Relaxed structures: P63/mmc Ti(0001) on R-3 Mo3Te4(10-11)

20 cells of Ti(0001) on 3 of Mo3Te4(10-11), with [1-100] along [1-210]; the film is strained by +1.3% and +0.7% in the plane and −0.6% along its normal. The learned potential PET-MAD placed the film on the substrate, for up to three pairs of terminations. DFT then relaxed up to 6 Å on each side of the interface, with the rest of the substrate held and the rest of the film rigid, and the same atoms of each slab alone.

The interface (Mo36Te48Ti100), relaxed in r2SCAN+rVV10:
184
Lattice="-7.424 7.1072 0 -6.494 -14.2145 0 0 0 38.4" pbc="T T F"
Te -5.327 -10.482 7.654
Te -5.637 -3.375 7.654
Te -5.947 3.732 7.654
Te -8.781 -9.19 8.331
Te -9.091 -2.083 8.331
Te -1.977 -2.083 8.331
Te -11.797 -6.829 8.626
Te -4.683 -6.829 8.626
Te -4.993 0.279 8.626
Mo -10.443 -4.419 8.66
Mo -3.329 -4.419 8.66
Mo -3.639 2.688 8.66
Te -8.207 -5.779 9.494
Te -8.517 1.329 9.494
Te -1.403 1.329 9.494
Mo -11.112 -9.379 9.809
Mo -11.422 -2.272 9.809
Mo -4.308 -2.272 9.809
Mo -5.349 -11.711 10.1
Mo -5.659 -4.604 10.1
Mo -5.969 2.504 10.1
Mo -8.88 -10.524 10.722
Mo -9.19 -3.417 10.722
Mo -2.076 -3.417 10.722
Mo -10.566 -5.809 10.97
Mo -3.452 -5.809 10.97
Mo -3.762 1.299 10.97
Te -6.319 -9.368 11.268
Te -6.629 -2.261 11.268
Te -6.939 4.846 11.268
Te -9.881 -8.341 12.113
Te -10.191 -1.233 12.113
Te -3.077 -1.233 12.113
Mo -11.504 -3.635 12.22
Mo -4.39 -3.635 12.22
Mo -4.7 3.473 12.22
Te -12.861 -6.003 12.443
Te -5.747 -6.003 12.443
Te -6.057 1.104 12.443
Te -8.794 -11.878 13.1
Te -9.104 -4.771 13.1
Te -9.414 2.336 13.1
Te -5.124 -10.091 14.775
Te -5.434 -2.984 14.775
Te -5.744 4.123 14.775
Te -8.49 -8.887 15.376
Te -8.794 -1.764 15.436
Te -1.706 -1.784 15.369
Te -11.476 -6.547 15.741
Mo -3.035 -4.174 15.686
Mo -10.148 -4.129 15.674
Te -4.676 0.534 15.748
Mo -3.336 2.935 15.663
Te -4.376 -6.556 15.804
Te -7.849 -5.445 16.449
Te -7.518 -12.616 16.452
Te -8.187 1.582 16.493
Mo -10.747 -9.102 16.884
Mo -11.068 -1.967 16.938
Mo -3.952 -1.988 16.913
Mo -5.614 2.724 17.13
Mo -12.409 -4.355 17.16
Mo -5.311 -4.342 17.168
Mo -8.476 -10.306 17.69
Mo -1.669 -3.175 17.685
Mo -8.786 -3.164 17.76
Mo -10.153 -5.534 17.928
Mo -3.044 -5.52 18.029
Mo -3.311 1.551 17.952
Te -6.488 5.068 18.51
Te -5.927 -9.124 18.562
Te -6.215 -2.049 18.652
Te -2.442 -0.922 19.148
Te -9.354 -8.153 19.199
Mo -11.008 -3.314 19.323
Te -9.732 -0.877 19.322
Mo -4.237 3.651 19.293
Mo -3.831 -3.328 19.354
Te -5.553 -5.673 19.524
Te -5.695 1.272 19.475
Te -12.363 -5.706 19.617
Te -8.244 -11.655 19.986
Te -8.701 -4.697 19.996
Te -8.823 2.645 20.02
Ti -6.636 -7.963 21.434
Ti -7.913 5.338 21.383
Ti -5.921 -10.762 21.522
Ti -8.43 -2.35 21.475
Ti -11.618 -9.276 21.649
Ti -5.506 -3.112 21.586
Ti -4.064 1.989 21.644
Ti -9.578 -7.068 21.714
Ti -11.283 -1.668 21.746
Ti -3.459 -1.124 21.735
Ti -6.213 -0.347 21.663
Ti -4.327 -5.797 21.82
Ti -9.002 0.453 21.79
Ti -6.823 2.619 21.833
Ti -8.879 -9.896 21.921
Ti -10.657 -4.342 21.876
Ti -1.291 0.917 21.998
Ti -12.526 -6.735 22.051
Ti -7.205 -5.242 22.087
Ti -2.739 -3.648 22.169
Ti -6.768 -1.954 23.834
Ti -6.961 -9.591 23.891
Ti -5.121 -7.453 23.87
Ti -9.542 -1.225 23.899
Ti -4.567 0.344 23.884
Ti -6.164 -12.365 23.998
Ti -10.065 -8.793 23.998
Ti -7.893 -6.982 23.98
Ti -10.686 -6.103 24.045
Ti -8.739 -3.938 23.976
Ti -11.711 -3.23 24.028
Ti -1.749 -0.68 23.981
Ti -7.407 0.936 23.97
Ti -2.556 2.373 24.004
Ti -5.255 3.138 23.961
Ti -8.211 3.793 24.005
Ti -6.427 5.838 24.011
Ti -2.844 -5.565 24.087
Ti -5.599 -4.659 24.071
Ti -3.974 -2.445 24.111
Ti -5.797 -10.86 26.276
Ti -8.674 -10.149 26.276
Ti -6.633 -8.017 26.276
Ti -9.509 -7.306 26.276
Ti -12.386 -6.595 26.276
Ti -4.591 -5.885 26.276
Ti -7.468 -5.174 26.276
Ti -10.345 -4.463 26.276
Ti -2.55 -3.752 26.276
Ti -5.427 -3.042 26.276
Ti -8.303 -2.331 26.276
Ti -11.18 -1.62 26.276
Ti -3.386 -0.91 26.276
Ti -6.262 -0.199 26.276
Ti -9.139 0.512 26.276
Ti -1.344 1.223 26.276
Ti -4.221 1.933 26.276
Ti -7.098 2.644 26.276
Ti -5.056 4.776 26.276
Ti -7.933 5.487 26.276
Ti -6.192 -12.528 28.62
Ti -7.028 -9.686 28.62
Ti -9.904 -8.975 28.62
Ti -4.986 -7.553 28.62
Ti -7.863 -6.843 28.62
Ti -10.74 -6.132 28.62
Ti -2.945 -5.421 28.62
Ti -5.822 -4.71 28.62
Ti -8.698 -4 28.62
Ti -11.575 -3.289 28.62
Ti -3.781 -2.578 28.62
Ti -6.657 -1.868 28.62
Ti -9.534 -1.157 28.62
Ti -1.739 -0.446 28.62
Ti -4.616 0.265 28.62
Ti -7.493 0.975 28.62
Ti -2.575 2.397 28.62
Ti -5.451 3.107 28.62
Ti -8.328 3.818 28.62
Ti -6.287 5.95 28.62
Ti -5.798 -10.87 30.778
Ti -8.674 -10.159 30.778
Ti -6.633 -8.027 30.778
Ti -9.51 -7.317 30.778
Ti -12.386 -6.606 30.778
Ti -4.592 -5.895 30.778
Ti -7.469 -5.184 30.778
Ti -10.345 -4.474 30.778
Ti -2.551 -3.763 30.778
Ti -5.428 -3.052 30.778
Ti -8.304 -2.342 30.778
Ti -11.181 -1.631 30.778
Ti -3.386 -0.92 30.778
Ti -6.263 -0.209 30.778
Ti -9.139 0.501 30.778
Ti -1.345 1.212 30.778
Ti -4.222 1.923 30.778
Ti -7.098 2.634 30.778
Ti -5.057 4.766 30.778
Ti -7.934 5.476 30.778

The strained slab of P63/mmc Ti(0001) alone (Ti100), relaxed in r2SCAN+rVV10:
100
Lattice="-7.424 7.1072 0 -6.494 -14.2145 0 0 0 22.4" pbc="T T F"
Ti -5.753 -10.861 6.724
Ti -8.63 -10.15 6.724
Ti -6.588 -8.018 6.724
Ti -9.465 -7.307 6.724
Ti -12.342 -6.597 6.724
Ti -4.547 -5.886 6.724
Ti -7.424 -5.175 6.724
Ti -10.3 -4.464 6.724
Ti -2.506 -3.754 6.724
Ti -5.383 -3.043 6.724
Ti -8.259 -2.332 6.724
Ti -11.136 -1.622 6.724
Ti -3.341 -0.911 6.724
Ti -6.218 -0.2 6.724
Ti -9.095 0.511 6.724
Ti -1.3 1.221 6.724
Ti -4.177 1.932 6.724
Ti -7.053 2.643 6.724
Ti -5.012 4.775 6.724
Ti -7.889 5.486 6.724
Ti -6.145 -12.525 8.86
Ti -6.981 -9.682 8.86
Ti -9.857 -8.971 8.86
Ti -4.94 -7.55 8.86
Ti -7.816 -6.839 8.86
Ti -10.693 -6.128 8.86
Ti -2.898 -5.418 8.86
Ti -5.775 -4.707 8.86
Ti -8.652 -3.996 8.86
Ti -11.528 -3.286 8.86
Ti -3.734 -2.575 8.86
Ti -6.61 -1.864 8.86
Ti -9.487 -1.153 8.86
Ti -1.693 -0.443 8.86
Ti -4.569 0.268 8.86
Ti -7.446 0.979 8.86
Ti -2.528 2.4 8.86
Ti -5.405 3.111 8.86
Ti -8.281 3.822 8.86
Ti -6.24 5.954 8.86
Ti -5.754 -10.858 11.197
Ti -8.631 -10.148 11.197
Ti -6.59 -8.016 11.197
Ti -9.466 -7.305 11.197
Ti -12.343 -6.594 11.197
Ti -4.549 -5.883 11.197
Ti -7.425 -5.173 11.197
Ti -10.302 -4.462 11.197
Ti -2.507 -3.751 11.197
Ti -5.384 -3.041 11.197
Ti -8.261 -2.33 11.197
Ti -11.137 -1.619 11.197
Ti -3.343 -0.908 11.197
Ti -6.219 -0.198 11.197
Ti -9.096 0.513 11.197
Ti -1.302 1.224 11.197
Ti -4.178 1.934 11.197
Ti -7.055 2.645 11.197
Ti -5.014 4.777 11.197
Ti -7.89 5.488 11.197
Ti -6.149 -12.527 13.541
Ti -6.985 -9.684 13.541
Ti -9.861 -8.974 13.541
Ti -4.944 -7.552 13.541
Ti -7.82 -6.841 13.541
Ti -10.697 -6.131 13.541
Ti -2.902 -5.42 13.541
Ti -5.779 -4.709 13.541
Ti -8.656 -3.999 13.541
Ti -11.532 -3.288 13.541
Ti -3.738 -2.577 13.541
Ti -6.614 -1.866 13.541
Ti -9.491 -1.156 13.541
Ti -1.697 -0.445 13.541
Ti -4.573 0.266 13.541
Ti -7.45 0.977 13.541
Ti -2.532 2.398 13.541
Ti -5.409 3.109 13.541
Ti -8.285 3.819 13.541
Ti -6.244 5.952 13.541
Ti -5.755 -10.869 15.699
Ti -8.632 -10.158 15.699
Ti -6.59 -8.026 15.699
Ti -9.467 -7.315 15.699
Ti -12.344 -6.605 15.699
Ti -4.549 -5.894 15.699
Ti -7.426 -5.183 15.699
Ti -10.303 -4.473 15.699
Ti -2.508 -3.762 15.699
Ti -5.385 -3.051 15.699
Ti -8.261 -2.34 15.699
Ti -11.138 -1.63 15.699
Ti -3.344 -0.919 15.699
Ti -6.22 -0.208 15.699
Ti -9.097 0.502 15.699
Ti -1.302 1.213 15.699
Ti -4.179 1.924 15.699
Ti -7.055 2.635 15.699
Ti -5.014 4.767 15.699
Ti -7.891 5.478 15.699
